Relaxed structures from a DFT study of the 180° domain wall on (11-20) in wurtzite Al0.333Sc0.333Ga0.333N

They can include metastable forms and reference structures, such as a clean host or a free molecule. Learned potentials proposed many of the starting structures, and made any amorphous part.

The alloy with the wall at one place (Al40Ga40N120Sc40), relaxed in r2SCAN+rVV10:
240
Lattice="10.2203 0 -0.0134 0 11.3532 0.009 -0.0327 2.8571 24.6739" pbc="T T T"
N 2.936 3.26 0.73
N 7.802 3.145 0.834
Sc 5.048 3.227 0.808
N 2.979 8.645 0.808
Sc 5.079 8.678 0.833
Ga 9.883 3.124 0.887
Al 2.298 4.995 0.867
Al 7.422 5.037 0.931
N 5.523 5.213 0.878
Ga 9.875 8.879 0.861
Sc 2.387 10.621 0.886
N 0.241 10.719 0.901
N 5.393 10.687 0.886
Ga 7.416 10.736 0.915
N 0.355 4.929 1
N 7.836 8.859 1.02
N 0.302 7.749 2.309
N 0.243 2.101 2.414
Sc 2.329 2.204 2.386
N 2.923 5.929 2.442
Ga 2.265 7.778 2.383
N 7.988 0.317 2.531
Al 9.923 0.306 2.472
Ga 7.372 2.203 2.537
Al 4.834 5.93 2.461
N 8.064 5.921 2.491
Al 9.958 5.954 2.451
Sc 4.923 0.304 2.596
N 5.414 2.263 2.593
N 5.469 7.673 2.585
Ga 7.402 7.791 2.603
N 2.867 11.58 2.627
N 5.438 4.92 3.936
N 2.898 3.234 4.095
Al 4.816 3.162 4.1
Sc 10.002 3.155 4.124
Ga 7.377 5.005 4.101
Ga 2.278 5.075 4.112
N 0.323 5.198 4.091
N 2.633 8.825 4.054
Sc 4.808 8.804 4.143
Sc 10.066 8.796 4.082
Al 2.222 10.712 4.139
N 0.307 10.856 4.133
N 7.931 3.128 4.165
N 7.954 8.768 4.218
Ga 7.439 10.686 4.198
N 5.521 10.722 4.287
N 5.297 2.192 5.704
Sc 4.937 5.859 5.705
N 2.97 11.512 5.69
Al 4.865 11.66 5.748
Al 9.918 11.669 5.746
N 0.349 2.075 5.808
Sc 2.425 2.178 5.807
Ga 7.318 2.181 5.771
N 2.858 5.815 5.838
Ga 9.887 5.948 5.753
N 7.894 5.966 5.798
N 5.495 7.811 5.777
Al 7.399 7.844 5.79
N 8.02 11.675 5.798
N 0.202 7.818 5.889
Sc 2.269 7.788 5.857
Ga 9.923 3.067 7.326
N 0.339 4.907 7.29
N 5.543 10.847 7.271
Ga 4.849 3.133 7.395
N 7.971 3.159 7.364
N 5.545 4.913 7.39
Al 2.228 4.976 7.42
Al 7.407 4.994 7.409
N 7.841 8.842 7.395
Sc 5.005 8.86 7.442
Ga 9.836 8.852 7.412
N 0.149 10.737 7.376
Sc 2.249 10.681 7.45
Al 7.426 10.758 7.371
N 2.898 3.219 7.58
N 2.927 8.748 7.561
N 0.256 2.098 8.918
Ga 7.431 2.227 9.017
N 5.508 2.269 8.96
N 7.919 5.941 9.016
N 2.634 5.985 9.037
Sc 4.815 5.952 9.018
Sc 10.043 5.997 9.001
N 0.368 7.985 8.985
N 7.947 11.623 9.027
Sc 4.947 11.682 9.022
Al 9.873 11.663 8.973
Ga 2.2 2.193 9.077
Al 2.256 7.883 9.074
Ga 7.372 7.856 9.082
N 2.866 11.726 9.135
N 5.432 7.891 9.187
Sc 4.736 3.151 10.64
N 5.536 4.998 10.646
N 5.519 10.559 10.638
Al 7.39 10.674 10.623
N 0.277 10.889 10.611
Sc 10.083 3.105 10.696
N 7.982 3.2 10.653
Al 7.414 5.032 10.653
N 2.826 8.828 10.669
Al 4.782 8.843 10.656
N 7.975 8.86 10.663
Sc 10.043 8.871 10.74
Ga 2.247 10.772 10.72
N 2.576 3.125 10.791
Ga 2.167 5.072 10.764
N 0.224 5.153 10.873
N 5.466 2.193 12.248
Ga 7.439 2.207 12.238
Ga 7.317 7.923 12.232
N 5.337 7.995 12.187
Al 9.885 11.632 12.213
N 7.926 11.656 12.198
N 2.87 5.986 12.303
Sc 4.987 6.012 12.312
N 7.86 6.002 12.293
Ga 2.33 7.837 12.318
Sc 4.98 11.606 12.328
N 2.842 11.659 12.346
N 0.307 1.998 12.397
Al 2.215 2.092 12.38
Al 9.848 6.093 12.365
N 0.346 7.798 12.455
N 10.007 10.552 13.759
N 7.411 8.865 13.944
Ga 8.014 10.673 13.936
N 2.455 3.119 13.992
Sc 0.243 3.231 14.034
N 7.63 3.189 13.962
Ga 2.946 5.01 14.011
Al 8.01 5.048 14.012
N 9.899 5.22 14.017
Al 0.487 8.827 14.002
Sc 5.298 8.836 14.042
N 2.473 8.871 14.036
Al 2.936 10.755 14.025
Sc 5.471 3.126 14.055
N 4.911 5.051 14.11
N 4.837 10.808 14.223
Sc 0.254 11.645 15.492
N 2.315 11.786 15.464
Al 2.976 2.203 15.592
N 7.406 5.854 15.607
N 2.362 5.967 15.612
Ga 0.409 6.059 15.604
Al 2.924 7.809 15.611
Sc 8.067 7.844 15.601
N 10.143 7.947 15.556
N 7.461 11.661 15.595
Ga 7.998 2.226 15.659
N 9.913 2.239 15.701
Ga 5.469 5.902 15.705
N 4.818 7.722 15.721
Al 5.518 11.702 15.701
N 4.888 2.118 15.762
N 2.377 8.804 17.115
N 2.418 3.132 17.167
N 4.826 4.889 17.242
Al 2.935 4.986 17.187
N 9.969 5.241 17.238
Ga 0.405 8.806 17.242
N 10.014 10.633 17.227
Sc 2.902 10.798 17.203
Al 5.444 3.095 17.267
N 7.384 3.171 17.305
Ga 8.039 5.061 17.271
Sc 5.456 8.848 17.333
Ga 8.042 10.705 17.274
N 4.987 10.849 17.286
Sc 0.343 3.236 17.352
N 7.551 8.813 17.362
N 2.257 5.904 18.7
Al 0.353 6.028 18.846
Ga 2.953 13.532 18.849
N 4.919 13.48 18.811
Ga 8.006 2.222 18.936
Sc 5.468 6.002 18.896
N 7.579 6.092 18.935
Sc 2.745 7.902 18.932
Al 8.148 7.946 18.928
Al 5.516 11.684 18.866
N 7.464 11.675 18.905
N 9.928 2.267 19.035
N 4.798 7.928 19.029
N 10.112 7.911 18.964
Sc 0.275 11.654 18.976
N 2.337 11.671 18.992
N 2.239 3.083 20.407
N 10.128 5.013 20.403
N 7.446 8.95 20.405
N 4.895 10.753 20.434
Sc 5.458 3.116 20.53
Al 0.343 3.159 20.541
Ga 8.122 5.029 20.515
Sc 2.768 5.065 20.525
Ga 5.483 8.894 20.53
Al 8.024 10.76 20.507
N 7.551 3.172 20.599
N 4.842 5.07 20.584
Al 0.364 8.867 20.628
Ga 2.928 10.705 20.593
N 2.265 8.864 20.746
N 9.908 10.641 20.663
Ga 5.508 11.673 22.027
N 7.465 11.821 21.974
Ga 5.492 5.988 22.144
Sc 7.9 7.869 22.142
N 9.937 7.937 22.096
N 4.764 13.428 22.145
N 7.494 5.822 22.22
Sc 0.275 5.989 22.245
N 4.935 7.901 22.18
N 2.274 11.525 22.244
Ga 0.32 11.672 22.223
Sc 2.715 13.536 22.197
Al 8.127 13.602 22.169
N 10.078 13.657 22.215
N 2.338 6.133 22.295
Al 2.93 7.926 22.281
N 5.073 10.66 23.614
N 4.839 5.096 23.689
Sc 5.401 3.145 23.759
N 7.523 3.115 23.793
Al 2.928 5.161 23.792
Ga 5.535 8.822 23.783
Ga 2.975 10.6 23.784
Sc 7.797 10.826 23.805
N 9.88 10.901 23.821
Al 0.313 3.217 23.907
N 2.259 3.387 23.87
Al 7.984 4.96 23.851
N 9.866 4.956 23.925
N 2.369 8.79 23.876
Sc 0.186 8.912 23.873
N 7.618 8.779 23.955

The alloy with the wall at one place (Al40Ga40N120Sc40), relaxed in r2SCAN+rVV10:
240
Lattice="10.2203 0 -0.011 0 11.3532 0.0118 -0.0267 2.8631 24.6696" pbc="T T T"
N 0.402 10.552 0.665
N 2.777 3.12 0.821
N 7.816 3.118 0.816
Al 7.398 4.976 0.846
N 0.377 5.147 0.834
Al 9.966 8.813 0.801
N 8.013 8.889 0.767
Al 2.309 10.653 0.798
Ga 7.398 10.715 0.842
Sc 4.956 3.125 0.882
Sc 10.014 3.176 0.867
Ga 2.339 5.015 0.856
N 5.502 5.069 0.947
N 2.8 8.81 0.885
Sc 4.922 8.799 0.936
N 5.437 10.75 1.052
N 2.885 0.375 2.287
Al 2.321 2.196 2.416
N 8.073 5.756 2.424
Ga 10.006 5.981 2.447
Al 2.229 7.834 2.421
N 0.256 7.905 2.441
Sc 10.034 11.586 2.384
Al 4.808 0.346 2.506
N 7.952 0.299 2.472
N 0.451 2.172 2.521
Ga 7.347 2.163 2.508
Ga 4.83 5.901 2.52
N 2.858 5.989 2.465
N 5.561 7.674 2.538
Sc 7.592 7.784 2.481
N 5.394 2.104 2.609
N 2.85 3.147 4.035
N 5.453 4.83 4.032
N 2.905 8.698 3.955
Al 4.803 3.061 4.101
N 8 3.09 4.121
Ga 7.396 4.944 4.063
Al 2.317 5.051 4.055
N 0.415 5.222 4.135
Sc 4.989 8.794 4.141
Ga 9.911 8.796 4.134
N 0.38 10.587 4.094
Sc 2.44 10.695 4.059
N 5.293 10.842 4.128
Ga 7.314 10.764 4.117
Sc 10.08 3.199 4.174
N 7.91 8.879 4.234
N 5.41 2.116 5.613
N 2.955 5.921 5.591
Ga 2.314 2.183 5.739
Ga 7.362 2.162 5.712
Sc 5.027 5.977 5.717
N 7.931 6.029 5.718
Al 9.885 6.006 5.698
Sc 2.274 7.853 5.716
N 7.9 11.647 5.747
N 0.17 7.851 5.805
Al 7.453 7.951 5.831
Sc 9.99 11.61 5.767
Al 4.842 11.676 5.765
N 0.36 2.216 5.927
N 5.562 7.956 5.916
N 2.927 11.671 5.852
N 0.228 4.959 7.197
N 2.946 3.079 7.311
Sc 2.34 5.012 7.311
N 5.466 10.738 7.314
Al 7.372 10.742 7.334
Sc 4.999 3.081 7.375
N 7.924 3.128 7.381
Al 9.868 3.163 7.376
Ga 7.404 5.039 7.411
Al 9.925 8.842 7.386
Ga 4.844 8.878 7.445
N 8.032 8.937 7.354
Ga 2.302 10.68 7.442
N 5.427 5.093 7.506
N 2.894 8.823 7.482
N 0.36 10.626 7.495
N 7.987 11.734 8.843
N 0.345 7.911 8.896
Ga 9.913 11.736 8.95
N 5.565 2.037 9.046
Sc 2.261 2.191 9.007
Al 7.447 2.178 9.01
N 0.159 2.322 9.041
Sc 10.041 5.921 8.984
Al 2.251 7.905 9.014
Ga 4.893 11.585 8.983
N 7.992 5.863 9.069
N 2.772 6.085 9.098
Ga 4.771 6.051 9.062
N 5.331 7.908 9.075
Sc 7.428 7.867 9.085
N 2.929 11.564 9.056
N 5.486 10.61 10.521
Sc 4.972 3.183 10.646
N 2.883 3.337 10.581
Al 2.279 5.094 10.642
N 5.518 5.148 10.582
Ga 4.75 8.872 10.624
Ga 2.247 10.674 10.599
N 0.192 10.869 10.617
N 7.94 3.16 10.668
Al 9.901 3.174 10.676
N 0.359 4.924 10.737
Al 7.416 5.028 10.66
N 2.606 8.784 10.67
Sc 10.2 8.803 10.729
Sc 7.608 10.717 10.661
N 8.089 8.73 10.817
N 2.45 6.107 12.234
Sc 2.68 2.218 12.345
N 7.558 6.002 12.333
N 2.43 11.51 12.332
Sc 5.255 11.594 12.338
N 4.759 2.202 12.417
Ga 8.063 2.186 12.429
N 10.152 2.228 12.368
Ga 0.414 5.957 12.386
Sc 5.418 6.121 12.37
Al 2.883 7.93 12.371
N 4.78 8.076 12.37
Ga 0.383 11.677 12.357
Al 8.146 7.803 12.45
N 7.404 11.741 12.479
N 10.039 7.76 12.569
N 9.992 10.593 13.802
N 10.066 4.934 13.9
Ga 8.093 5.038 13.941
Al 0.375 3.148 14.036
Sc 5.444 3.17 14.049
N 7.541 3.163 14.019
Sc 2.842 5.092 14.009
Al 0.395 8.814 14.005
N 2.284 8.791 13.982
Al 5.478 8.797 13.955
N 7.394 8.78 13.951
Ga 2.919 10.642 14.015
Ga 8.04 10.663 13.96
N 2.263 3.116 14.132
N 4.911 5.126 14.1
N 4.869 10.551 14.079
N 4.93 7.767 15.453
N 2.312 11.728 15.522
Al 2.886 2.193 15.65
N 10 2.354 15.634
Sc 0.179 6.045 15.646
Al 5.575 5.988 15.613
N 7.541 6.011 15.631
Ga 2.955 7.867 15.597
Ga 8.036 7.972 15.646
N 9.969 8.098 15.6
Sc 0.2 11.663 15.578
Ga 8.078 2.24 15.678
N 2.228 6.1 15.667
N 7.704 11.607 15.712
Sc 5.521 11.667 15.669
N 4.8 2.258 15.772
N 2.225 3.101 17.168
Al 5.496 3.201 17.249
N 5.027 5.051 17.177
Sc 5.432 8.759 17.211
N 7.429 3.122 17.326
Al 0.358 3.152 17.261
N 9.997 4.936 17.346
Ga 8.036 5.017 17.312
Sc 2.904 5.068 17.292
N 2.381 8.658 17.318
Ga 0.403 8.774 17.291
Sc 2.765 10.694 17.292
N 4.83 10.693 17.303
N 7.532 8.872 17.351
Al 8.158 10.689 17.353
N 10.092 10.671 17.384
N 4.851 2.334 18.767
Ga 5.494 5.971 18.844
N 9.952 7.777 18.805
Sc 2.792 2.243 18.945
Al 8.129 2.209 18.901
N 10.067 2.252 18.889
Ga 0.377 5.947 18.905
N 7.456 6.036 18.906
N 4.804 7.765 18.874
Al 8.078 7.862 18.894
Sc 5.457 11.731 18.925
N 7.574 11.717 18.858
N 2.307 6.061 19.043
Al 2.928 7.838 18.958
Ga 0.39 11.701 18.969
N 2.353 11.594 19.106
N 10.001 4.983 20.442
N 4.841 5.118 20.446
N 7.584 3.106 20.512
Sc 5.491 3.19 20.485
Ga 8.084 5.039 20.496
Sc 0.314 8.838 20.533
Sc 5.46 8.823 20.522
N 2.449 8.861 20.526
Ga 8.041 10.751 20.524
N 9.966 10.8 20.509
Al 0.323 3.195 20.552
Ga 2.892 5.107 20.627
N 7.62 8.776 20.555
Al 2.97 10.712 20.641
N 2.228 3.26 20.675
N 4.867 10.791 20.665
N 4.844 13.458 22.087
Sc 0.236 5.976 22.223
Sc 5.533 5.998 22.166
N 7.678 6.051 22.184
Ga 2.903 7.89 22.199
N 4.841 7.879 22.189
Al 8.117 7.94 22.25
Sc 0.298 11.73 22.249
N 2.359 11.668 22.178
Al 5.506 11.718 22.163
N 7.461 11.742 22.163
Ga 2.908 13.562 22.171
Al 8.064 13.61 22.173
N 9.96 13.73 22.159
N 2.343 6.015 22.283
N 9.997 8.006 22.35
N 7.414 3.142 23.729
N 4.923 10.918 23.725
Al 0.424 3.134 23.759
Sc 5.282 3.102 23.829
N 2.399 3.185 23.82
N 4.775 5.036 23.77
Ga 8.031 4.963 23.814
Al 2.882 5.051 23.822
N 7.483 8.813 23.818
N 2.391 8.909 23.805
Sc 5.363 8.935 23.828
Ga 8.021 10.704 23.778
Ga 2.926 10.793 23.802
N 10.017 4.865 23.884
Al 0.419 8.927 23.863
N 10.002 10.659 23.923

The alloy with the wall at one place (Al40Ga40N120Sc40), relaxed in r2SCAN+rVV10:
240
Lattice="10.2203 0 0 0 11.3532 0 -0.0532 2.8887 24.6665" pbc="T T T"
N 0.403 10.552 0.666
N 2.779 3.119 0.82
N 7.814 3.117 0.813
Al 7.398 4.976 0.844
N 0.379 5.146 0.833
Al 9.967 8.813 0.81
N 8.014 8.889 0.762
Al 2.31 10.652 0.798
Ga 7.398 10.715 0.837
Sc 4.958 3.124 0.879
Sc 10.012 3.176 0.878
Ga 2.34 5.014 0.854
N 5.502 5.069 0.946
N 2.801 8.809 0.884
Sc 4.922 8.799 0.934
N 5.435 10.751 1.05
N 2.882 0.376 2.287
Al 2.32 2.198 2.414
N 8.074 5.755 2.421
Al 2.228 7.835 2.421
N 0.257 7.906 2.439
Sc 10.034 11.588 2.383
Al 4.805 0.347 2.502
N 7.951 0.3 2.464
N 0.45 2.175 2.523
Ga 7.347 2.164 2.505
Ga 4.829 5.901 2.518
N 2.858 5.99 2.461
Ga 10.006 5.981 2.455
N 5.558 7.674 2.537
Sc 7.59 7.783 2.473
N 5.393 2.104 2.607
N 2.848 3.148 4.035
N 5.454 4.83 4.031
Al 2.316 5.056 4.05
N 2.898 8.702 3.958
Al 4.8 3.061 4.098
N 7.999 3.093 4.117
Ga 7.396 4.946 4.061
N 0.414 5.226 4.133
Sc 4.981 8.797 4.135
Ga 9.914 8.795 4.144
N 0.375 10.589 4.097
Sc 2.435 10.7 4.062
N 5.289 10.844 4.123
Ga 7.312 10.765 4.106
Sc 10.08 3.202 4.188
N 7.908 8.88 4.221
N 5.404 2.117 5.612
N 2.963 5.929 5.579
Ga 2.311 2.182 5.74
Ga 7.358 2.164 5.704
Sc 5.035 5.981 5.714
N 7.926 6.037 5.718
Al 9.88 6.012 5.707
Sc 2.29 7.86 5.73
N 7.897 11.653 5.729
N 0.186 7.855 5.807
Al 7.436 7.957 5.812
Sc 9.988 11.614 5.782
Al 4.833 11.677 5.758
N 0.36 2.217 5.93
N 5.542 7.964 5.914
N 2.919 11.669 5.862
N 0.218 4.951 7.186
N 2.948 3.089 7.311
Sc 2.32 5.012 7.284
N 8.03 8.953 7.309
N 5.465 10.727 7.3
Al 7.365 10.743 7.308
Sc 4.99 3.107 7.361
N 7.921 3.128 7.375
Al 9.87 3.155 7.401
Ga 7.426 5.041 7.428
Al 9.912 8.862 7.379
N 5.443 5.11 7.517
N 2.889 8.825 7.52
Ga 4.847 8.874 7.473
N 0.346 10.638 7.513
Ga 2.287 10.68 7.468
N 7.927 11.747 8.802
N 0.222 7.946 8.923
Ga 4.896 11.603 8.925
N 5.506 2.054 9.025
Sc 2.301 2.167 9
Al 7.433 2.183 8.985
N 0.177 2.308 9.044
Sc 10.147 5.91 9.009
Ga 4.756 6.112 9.005
Sc 7.562 7.814 9.026
Al 2.188 7.94 9.041
Ga 9.89 11.752 8.976
N 8.034 5.82 9.079
N 2.639 6.113 9.052
N 5.442 7.893 9.052
N 2.925 11.559 9.054
N 4.768 5.135 10.642
N 5.113 10.631 10.594
N 7.584 3.132 10.705
Sc 5.434 3.192 10.714
N 2.299 3.354 10.699
Al 2.868 5.146 10.691
N 2.316 8.787 10.726
Ga 2.997 10.561 10.689
Sc 7.833 10.808 10.7
N 9.942 10.89 10.697
Al 0.368 3.188 10.766
Al 8.137 4.957 10.772
Ga 5.563 8.789 10.756
Sc 0.161 8.89 10.778
N 10.024 4.944 10.857
N 7.647 8.741 10.886
N 2.381 6.127 12.221
N 7.543 5.963 12.314
Sc 5.438 6.065 12.332
Al 2.91 7.944 12.307
N 2.434 11.481 12.302
Ga 0.431 11.63 12.299
Sc 2.734 2.197 12.37
N 4.78 2.236 12.383
Ga 8.149 2.214 12.383
N 10.19 2.211 12.391
Ga 0.415 5.98 12.361
N 4.818 8.044 12.356
Sc 5.337 11.631 12.392
Al 8.09 7.801 12.461
N 9.964 7.789 12.539
N 7.421 11.77 12.504
N 10.02 10.592 13.809
N 10.099 4.948 13.926
Al 0.4 3.15 14.046
N 7.563 3.159 14.006
Ga 8.117 5.031 13.954
Sc 2.823 5.102 13.998
Al 0.393 8.806 13.983
N 2.295 8.77 13.956
Al 5.474 8.781 13.972
N 7.386 8.778 13.977
Ga 2.918 10.63 14.008
Ga 8.069 10.659 13.965
N 2.291 3.113 14.143
Sc 5.46 3.18 14.055
N 4.907 5.136 14.086
N 4.87 10.543 14.08
N 4.925 7.761 15.464
N 2.328 11.722 15.519
N 10.015 2.351 15.646
Al 5.576 5.987 15.606
N 7.544 6.007 15.63
Ga 2.953 7.862 15.586
N 9.978 8.094 15.599
Sc 0.217 11.66 15.567
Al 2.902 2.186 15.656
Ga 8.093 2.237 15.665
Sc 0.191 6.043 15.659
N 2.24 6.091 15.672
Ga 8.045 7.968 15.652
N 7.717 11.602 15.712
Sc 5.535 11.654 15.676
N 4.819 2.249 15.766
N 2.236 3.092 17.172
Al 5.51 3.194 17.248
N 5.038 5.042 17.171
Sc 5.439 8.753 17.214
Al 0.367 3.145 17.263
N 7.441 3.115 17.321
Ga 8.043 5.01 17.311
Sc 2.916 5.059 17.293
N 2.386 8.653 17.313
Ga 0.41 8.771 17.283
Sc 2.771 10.688 17.291
N 4.838 10.686 17.307
N 10.003 4.926 17.364
N 7.541 8.868 17.354
Al 8.171 10.685 17.352
N 10.104 10.667 17.39
N 4.86 2.328 18.765
Ga 5.501 5.965 18.841
N 9.959 7.773 18.81
Sc 2.8 2.237 18.948
N 10.075 2.245 18.901
Ga 0.384 5.942 18.905
N 7.462 6.031 18.904
N 4.808 7.758 18.875
Al 8.085 7.857 18.893
Sc 5.465 11.725 18.927
N 7.582 11.713 18.856
Al 8.137 13.557 18.897
N 2.314 6.055 19.042
Al 2.932 7.833 18.954
Ga 0.398 11.696 18.966
N 2.36 11.589 19.105
N 4.846 5.113 20.443
N 7.591 3.102 20.509
Sc 5.498 3.185 20.482
Ga 8.09 5.035 20.493
N 10.006 4.979 20.455
Sc 0.318 8.832 20.529
Sc 5.466 8.818 20.521
N 2.453 8.856 20.524
Ga 8.047 10.747 20.521
N 9.972 10.795 20.518
Al 0.328 3.191 20.552
Ga 2.897 5.104 20.626
N 7.626 8.772 20.554
Al 2.975 10.707 20.64
N 2.233 3.257 20.675
N 4.872 10.786 20.665
N 4.847 13.455 22.084
Sc 0.239 5.974 22.224
Sc 5.537 5.995 22.163
N 7.682 6.048 22.183
Ga 2.906 7.887 22.196
N 4.845 7.875 22.188
Al 8.12 7.937 22.248
Sc 0.302 11.727 22.246
N 2.363 11.665 22.177
Al 5.51 11.715 22.161
N 7.465 11.74 22.16
Ga 2.911 13.559 22.17
Al 8.069 13.607 22.17
N 9.964 13.727 22.17
N 2.347 6.012 22.281
N 10 8.003 22.36
N 7.416 3.14 23.724
N 4.925 10.917 23.724
Al 0.427 3.132 23.759
Sc 5.283 3.1 23.826
N 2.402 3.183 23.819
Al 2.885 5.049 23.82
N 4.777 5.034 23.767
Ga 8.034 4.961 23.812
N 7.484 8.812 23.816
N 2.395 8.907 23.802
Sc 5.364 8.934 23.826
Ga 8.024 10.702 23.775
Ga 2.928 10.792 23.801
N 10.019 4.864 23.897
Al 0.422 8.926 23.86
N 10.005 10.657 23.932

The alloy with the wall at one place (Al40Ga40N120Sc40), relaxed in r2SCAN+rVV10:
240
Lattice="10.2203 0 0 0 11.3532 0 -0.0532 2.8887 24.6665" pbc="T T T"
N 0.407 10.551 0.67
N 2.782 3.117 0.826
N 7.822 3.116 0.82
Al 7.404 4.974 0.849
N 0.383 5.145 0.838
Al 9.973 8.811 0.816
N 8.02 8.887 0.771
Al 2.315 10.651 0.803
Ga 7.404 10.713 0.845
Sc 4.96 3.124 0.886
Sc 10.02 3.174 0.883
Ga 2.344 5.013 0.861
N 2.805 8.808 0.89
Sc 4.926 8.797 0.943
N 5.508 5.067 0.951
N 5.442 10.748 1.057
N 2.889 0.373 2.292
Al 2.326 2.195 2.421
N 8.079 5.755 2.426
Al 2.234 7.833 2.427
N 0.262 7.903 2.446
Sc 10.04 11.585 2.387
Al 4.812 0.344 2.509
N 7.957 0.297 2.474
N 0.456 2.171 2.527
Ga 7.352 2.161 2.51
Ga 4.834 5.899 2.523
N 2.863 5.987 2.469
Ga 10.011 5.979 2.461
N 5.566 7.672 2.544
Sc 7.598 7.782 2.484
N 5.398 2.101 2.611
N 2.853 3.145 4.042
N 5.458 4.827 4.034
N 2.907 8.697 3.962
Al 4.805 3.058 4.101
N 8.005 3.089 4.122
Ga 7.4 4.942 4.064
Al 2.321 5.051 4.059
N 0.419 5.221 4.138
Sc 4.991 8.792 4.146
N 0.383 10.587 4.099
Sc 2.443 10.695 4.065
N 5.297 10.839 4.129
Ga 7.317 10.762 4.117
Sc 10.086 3.197 4.191
Ga 9.917 8.795 4.15
N 7.917 8.879 4.236
N 5.412 2.111 5.611
N 2.96 5.922 5.593
Ga 7.365 2.161 5.71
Sc 5.032 5.978 5.716
N 7.936 6.029 5.718
Al 9.889 6.006 5.711
Sc 2.28 7.853 5.726
N 7.903 11.646 5.746
Ga 2.317 2.18 5.75
N 0.176 7.851 5.813
Al 7.458 7.95 5.829
Sc 9.995 11.611 5.784
Al 4.843 11.671 5.766
N 0.364 2.217 5.936
N 5.568 7.956 5.919
N 2.928 11.668 5.861
N 0.233 4.961 7.199
N 2.945 3.073 7.33
Sc 2.343 5.009 7.311
N 5.466 10.734 7.314
Al 7.373 10.742 7.328
Sc 4.998 3.078 7.367
N 7.927 3.129 7.377
Al 9.87 3.165 7.396
Ga 7.412 5.038 7.409
Al 9.935 8.843 7.405
N 8.038 8.936 7.355
N 5.431 5.089 7.502
N 2.895 8.823 7.495
Ga 4.842 8.874 7.452
N 0.359 10.627 7.501
Ga 2.302 10.681 7.46
N 7.999 11.735 8.834
N 0.359 7.929 8.917
N 5.568 2.034 9.03
Sc 2.247 2.194 9.026
Al 7.453 2.181 9.001
Sc 10.074 5.925 8.998
Al 2.268 7.911 9.04
Ga 4.866 11.586 8.972
Ga 9.928 11.735 8.973
N 0.144 2.332 9.056
N 8.018 5.861 9.061
Ga 4.765 6.038 9.056
N 2.746 6.066 9.107
Sc 7.416 7.85 9.057
N 5.325 7.893 9.074
N 2.907 11.567 9.075
N 5.476 10.591 10.494
Sc 4.946 3.18 10.62
N 2.876 3.315 10.643
N 5.555 5.132 10.569
Sc 7.526 10.713 10.606
N 0.244 10.895 10.647
N 7.936 3.159 10.677
Al 9.888 3.154 10.742
Al 7.415 5.034 10.65
Al 2.269 5.1 10.704
N 2.698 8.786 10.704
Ga 4.739 8.831 10.665
Sc 10.121 8.829 10.736
Ga 2.246 10.699 10.677
N 0.356 4.935 10.777
N 8.072 8.729 10.809
N 2.881 6.105 12.164
Sc 2.386 2.148 12.308
N 0.224 2.24 12.329
N 5.318 2.184 12.349
Ga 7.357 2.242 12.346
N 7.866 6.006 12.287
Ga 9.932 5.964 12.28
Sc 4.983 6.103 12.283
Al 2.267 7.842 12.321
Al 7.406 7.889 12.33
N 5.483 8.082 12.286
N 2.9 11.515 12.275
Sc 5.008 11.522 12.285
Ga 9.9 11.751 12.284
N 7.829 11.731 12.403
N 0.362 7.757 12.453
N 10.02 10.588 13.827
N 10.067 4.94 13.918
Al 0.379 3.152 14.016
Ga 8.046 5.015 14.008
Sc 2.753 5.106 13.988
Al 0.424 8.833 14.004
N 2.346 8.815 13.998
Al 5.524 8.806 14.016
N 7.441 8.796 14.033
Ga 2.964 10.642 14.015
Ga 8.055 10.639 14.037
N 2.327 3.095 14.119
Sc 5.364 3.213 14.105
N 7.476 3.178 14.063
N 4.862 5.162 14.111
N 4.948 10.551 14.11
N 4.934 7.776 15.475
N 2.345 11.722 15.52
N 10.008 2.361 15.626
Sc 0.185 6.04 15.648
Al 5.557 5.998 15.614
N 7.527 6.015 15.65
Ga 2.97 7.874 15.6
N 9.996 8.086 15.592
Sc 0.244 11.669 15.557
Al 2.892 2.187 15.664
Ga 8.084 2.243 15.672
N 2.229 6.112 15.673
Ga 8.069 7.961 15.668
N 7.705 11.621 15.728
Sc 5.534 11.674 15.696
N 4.79 2.249 15.806
N 2.222 3.101 17.17
N 5.032 5.049 17.184
Sc 5.453 8.761 17.228
N 7.437 3.118 17.334
Al 0.357 3.152 17.258
Al 5.504 3.2 17.267
Ga 8.037 5.012 17.326
Sc 2.909 5.068 17.288
N 2.393 8.658 17.326
Ga 0.42 8.773 17.285
Sc 2.781 10.69 17.3
N 4.843 10.687 17.327
N 9.996 4.933 17.362
N 7.555 8.873 17.361
Al 8.178 10.692 17.36
N 10.111 10.673 17.381
N 4.857 2.334 18.783
N 9.965 7.777 18.81
Sc 2.797 2.244 18.948
N 10.075 2.248 18.899
Ga 0.386 5.944 18.905
Ga 5.5 5.97 18.852
N 7.462 6.037 18.914
N 4.813 7.763 18.884
Al 8.091 7.861 18.902
Sc 5.468 11.731 18.941
N 7.587 11.715 18.864
Al 8.138 13.56 18.906
N 2.317 6.056 19.044
Al 2.937 7.836 18.963
Ga 0.402 11.698 18.965
N 2.363 11.595 19.11
N 7.593 3.104 20.517
Sc 5.499 3.19 20.496
Ga 8.092 5.037 20.502
N 10.009 4.982 20.456
N 4.848 5.117 20.454
Sc 0.323 8.834 20.533
Sc 5.47 8.821 20.531
N 2.456 8.859 20.531
Ga 8.052 10.749 20.529
N 9.978 10.797 20.518
Al 0.33 3.193 20.554
Ga 2.899 5.105 20.63
N 7.632 8.774 20.561
Al 2.978 10.709 20.646
N 2.235 3.258 20.68
N 4.875 10.787 20.675
N 4.851 13.455 22.095
Sc 0.243 5.974 22.228
Sc 5.541 5.997 22.172
N 7.687 6.05 22.19
Ga 2.91 7.888 22.203
N 4.848 7.877 22.195
N 2.366 11.665 22.184
Al 5.514 11.716 22.17
N 7.47 11.74 22.167
Ga 2.915 13.559 22.175
Al 8.073 13.608 22.177
N 9.968 13.727 22.173
N 2.35 6.013 22.287
Al 8.125 7.938 22.255
Sc 0.305 11.727 22.25
N 10.006 8.004 22.365
N 7.421 3.139 23.733
N 4.93 10.917 23.733
Al 0.431 3.132 23.763
Sc 5.288 3.1 23.835
N 2.405 3.183 23.824
Al 2.888 5.049 23.826
N 4.781 5.034 23.774
Ga 8.039 4.961 23.819
N 7.489 8.812 23.822
N 2.399 8.907 23.81
Sc 5.37 8.934 23.833
Ga 8.028 10.702 23.782
Ga 2.933 10.792 23.807
N 10.024 4.863 23.9
Al 0.427 8.926 23.866
N 10.01 10.657 23.937
